Relaxed structures from a DFT study of SiH2Cl2 adsorbed on Si-terminated Mo3Si(110)

They can include metastable forms and reference structures, such as a clean host or a free molecule. Learned potentials proposed many of the starting structures, and made any amorphous part.

A slab (Cl2H2Mo48Si25), relaxed in rev-vdW-DF2 with the first 32 atoms held:
77
Lattice="11.9807 0 0 -3.9936 11.2955 0 0 0 22.5" pbc="T T F"
Si 5.99 0 6
Si 9.984 1.412 6
Si 1.997 2.824 6
Si 5.99 4.236 6
Si -1.997 5.648 6
Si 1.997 7.06 6
Si 5.99 8.472 6
Si -1.997 9.884 6
Mo 0.499 0.706 6.865
Mo 3.494 0.706 6.865
Mo -0.499 3.53 6.865
Mo 8.486 3.53 6.865
Mo 4.493 6.354 6.865
Mo 7.488 6.354 6.865
Mo 0.499 9.178 6.865
Mo 3.494 9.178 6.865
Mo 7.987 0.706 7.729
Mo 5.99 2.118 7.729
Mo 3.994 3.53 7.729
Mo 1.997 4.942 7.729
Mo 0 6.354 7.729
Mo -1.997 7.766 7.729
Mo 7.987 9.178 7.729
Mo 5.99 10.589 7.729
Mo 1.498 2.118 8.594
Mo 10.483 2.118 8.594
Mo 6.489 4.942 8.594
Mo 9.485 4.942 8.594
Mo 2.496 7.766 8.594
Mo 5.491 7.766 8.594
Mo -1.498 10.589 8.594
Mo 1.498 10.589 8.594
Si 0 0.013 9.437
Si 3.993 1.399 9.437
Si 7.994 2.831 9.445
Si -0.007 4.23 9.426
Si 4.012 5.656 9.441
Si 7.969 7.052 9.441
Si 0.007 8.477 9.426
Si 3.987 9.876 9.445
Mo 9.401 0.644 10.309
Mo 6.573 0.767 10.309
Mo 5.468 3.428 10.322
Mo 2.563 3.619 10.313
Mo 1.44 6.267 10.319
Mo -1.44 6.44 10.319
Mo -2.563 9.089 10.313
Mo 6.513 9.279 10.322
Mo 1.997 0.706 11.149
Mo 0.02 2.14 11.143
Mo -0.02 10.567 11.143
Mo 9.988 3.548 11.161
Mo 7.993 4.952 11.17
Mo 5.99 6.353 11.175
Mo 3.988 7.755 11.169
Mo 1.993 9.159 11.161
Mo 4.431 2.03 12.074
Mo 0.456 4.879 12.103
Mo 3.549 4.992 12.119
Mo 8.433 7.715 12.119
Mo -0.456 7.828 12.103
Mo 7.55 10.677 12.074
Mo 7.581 2.196 12.264
Mo 4.4 10.509 12.262
Si 5.963 0.05 12.629
Si 10.011 1.362 12.629
Si 2.048 2.89 12.684
Si 5.949 4.155 12.699
Si -1.954 5.72 12.694
Si 1.955 6.987 12.694
Si 6.032 8.551 12.699
Si -2.048 9.817 12.684
H 7.464 2.304 14.079
H 4.515 10.406 14.079
Si 7.988 0.706 14.341
Cl 6.451 0.236 15.704
Cl 9.526 1.174 15.703

A slab (Cl2H2Mo48Si25), relaxed in rev-vdW-DF2 with the first 32 atoms held:
77
Lattice="11.9807 0 0 -3.9936 11.2955 0 0 0 22.5" pbc="T T F"
Si 5.99 0 6
Si 9.984 1.412 6
Si 1.997 2.824 6
Si 5.99 4.236 6
Si -1.997 5.648 6
Si 1.997 7.06 6
Si 5.99 8.472 6
Si -1.997 9.884 6
Mo 0.499 0.706 6.865
Mo 3.494 0.706 6.865
Mo -0.499 3.53 6.865
Mo 8.486 3.53 6.865
Mo 4.493 6.354 6.865
Mo 7.488 6.354 6.865
Mo 0.499 9.178 6.865
Mo 3.494 9.178 6.865
Mo 7.987 0.706 7.729
Mo 5.99 2.118 7.729
Mo 3.994 3.53 7.729
Mo 1.997 4.942 7.729
Mo 0 6.354 7.729
Mo -1.997 7.766 7.729
Mo 7.987 9.178 7.729
Mo 5.99 10.589 7.729
Mo 1.498 2.118 8.594
Mo 10.483 2.118 8.594
Mo 6.489 4.942 8.594
Mo 9.485 4.942 8.594
Mo 2.496 7.766 8.594
Mo 5.491 7.766 8.594
Mo -1.498 10.589 8.594
Mo 1.498 10.589 8.594
Si 0.02 0.007 9.447
Si 3.978 1.407 9.433
Si 7.998 2.834 9.427
Si -0.006 4.23 9.444
Si 3.992 5.662 9.439
Si 7.986 7.052 9.434
Si 0.012 8.474 9.449
Si 3.985 9.876 9.428
Mo 9.431 0.622 10.317
Mo 6.553 0.795 10.316
Mo 5.425 3.443 10.313
Mo 2.529 3.628 10.319
Mo 1.414 6.282 10.325
Mo -1.416 6.42 10.309
Mo -2.509 9.074 10.332
Mo 6.552 9.27 10.312
Mo 7.971 4.924 11.143
Mo 5.983 6.354 11.149
Mo 4 7.779 11.147
Mo 0.022 10.613 11.136
Mo 2.003 0.711 11.172
Mo -0.002 2.115 11.173
Mo 9.983 3.526 11.166
Mo 2.001 9.193 11.157
Mo 8.39 7.662 12.048
Mo 4.454 2.066 12.116
Mo 7.533 2.185 12.095
Mo 3.544 5.032 12.088
Mo 4.448 10.532 12.105
Mo 7.527 10.641 12.124
Mo 0.404 4.83 12.2
Mo -0.403 7.849 12.306
Si -2.006 5.737 12.639
Si 6.031 0.064 12.691
Si 9.939 1.345 12.693
Si 2.063 2.889 12.682
Si 5.936 4.174 12.683
Si 1.993 7.016 12.67
Si 6.024 8.538 12.685
Si -2.06 9.836 12.678
H -0.991 8.883 13.715
Si -0.252 7.063 14.666
Cl 0.296 4.911 14.829
H -1.436 7.048 15.577
Cl 1.24 7.923 15.878

A slab (Cl2H2Mo48Si25), relaxed in rev-vdW-DF2 with the first 32 atoms held:
77
Lattice="11.9807 0 0 -3.9936 11.2955 0 0 0 22.5" pbc="T T F"
Si 5.99 0 6
Si 9.984 1.412 6
Si 1.997 2.824 6
Si 5.99 4.236 6
Si -1.997 5.648 6
Si 1.997 7.06 6
Si 5.99 8.472 6
Si -1.997 9.884 6
Mo 0.499 0.706 6.865
Mo 3.494 0.706 6.865
Mo -0.499 3.53 6.865
Mo 8.486 3.53 6.865
Mo 4.493 6.354 6.865
Mo 7.488 6.354 6.865
Mo 0.499 9.178 6.865
Mo 3.494 9.178 6.865
Mo 7.987 0.706 7.729
Mo 5.99 2.118 7.729
Mo 3.994 3.53 7.729
Mo 1.997 4.942 7.729
Mo 0 6.354 7.729
Mo -1.997 7.766 7.729
Mo 7.987 9.178 7.729
Mo 5.99 10.589 7.729
Mo 1.498 2.118 8.594
Mo 10.483 2.118 8.594
Mo 6.489 4.942 8.594
Mo 9.485 4.942 8.594
Mo 2.496 7.766 8.594
Mo 5.491 7.766 8.594
Mo -1.498 10.589 8.594
Mo 1.498 10.589 8.594
Si -0.002 0.015 9.439
Si 3.992 1.405 9.436
Si 8.002 2.829 9.45
Si -0.009 4.227 9.429
Si 4.015 5.654 9.447
Si 7.971 7.056 9.433
Si 0.01 8.482 9.425
Si 3.99 9.879 9.444
Mo 9.4 0.638 10.33
Mo 6.571 0.773 10.299
Mo 5.481 3.426 10.333
Mo 2.56 3.622 10.312
Mo 1.445 6.269 10.316
Mo -1.433 6.444 10.316
Mo -2.562 9.092 10.313
Mo 6.522 9.276 10.32
Mo 1.989 0.706 11.15
Mo 0.008 2.132 11.148
Mo 8.011 4.967 11.134
Mo -0.016 10.573 11.144
Mo 9.989 3.547 11.16
Mo 5.997 6.358 11.173
Mo 3.993 7.762 11.172
Mo 1.996 9.172 11.162
Mo 4.402 2.019 12.056
Mo 0.456 4.886 12.105
Mo 3.536 4.994 12.123
Mo 8.447 7.714 12.117
Mo -0.453 7.834 12.094
Mo 7.539 10.68 12.088
Mo 4.392 10.473 12.202
Mo 7.574 2.191 12.318
Si 5.983 0.085 12.623
Si 9.978 1.366 12.676
Si 2.033 2.892 12.683
Si 5.928 4.186 12.68
Si -1.956 5.715 12.69
Si 1.953 6.992 12.692
Si 6.057 8.538 12.684
Si -2.051 9.823 12.684
H 7.036 3.282 13.701
Si 7.747 1.409 14.679
Cl 4.241 10.535 14.823
H 8.8 1.904 15.617
Cl 6.023 1.495 15.89
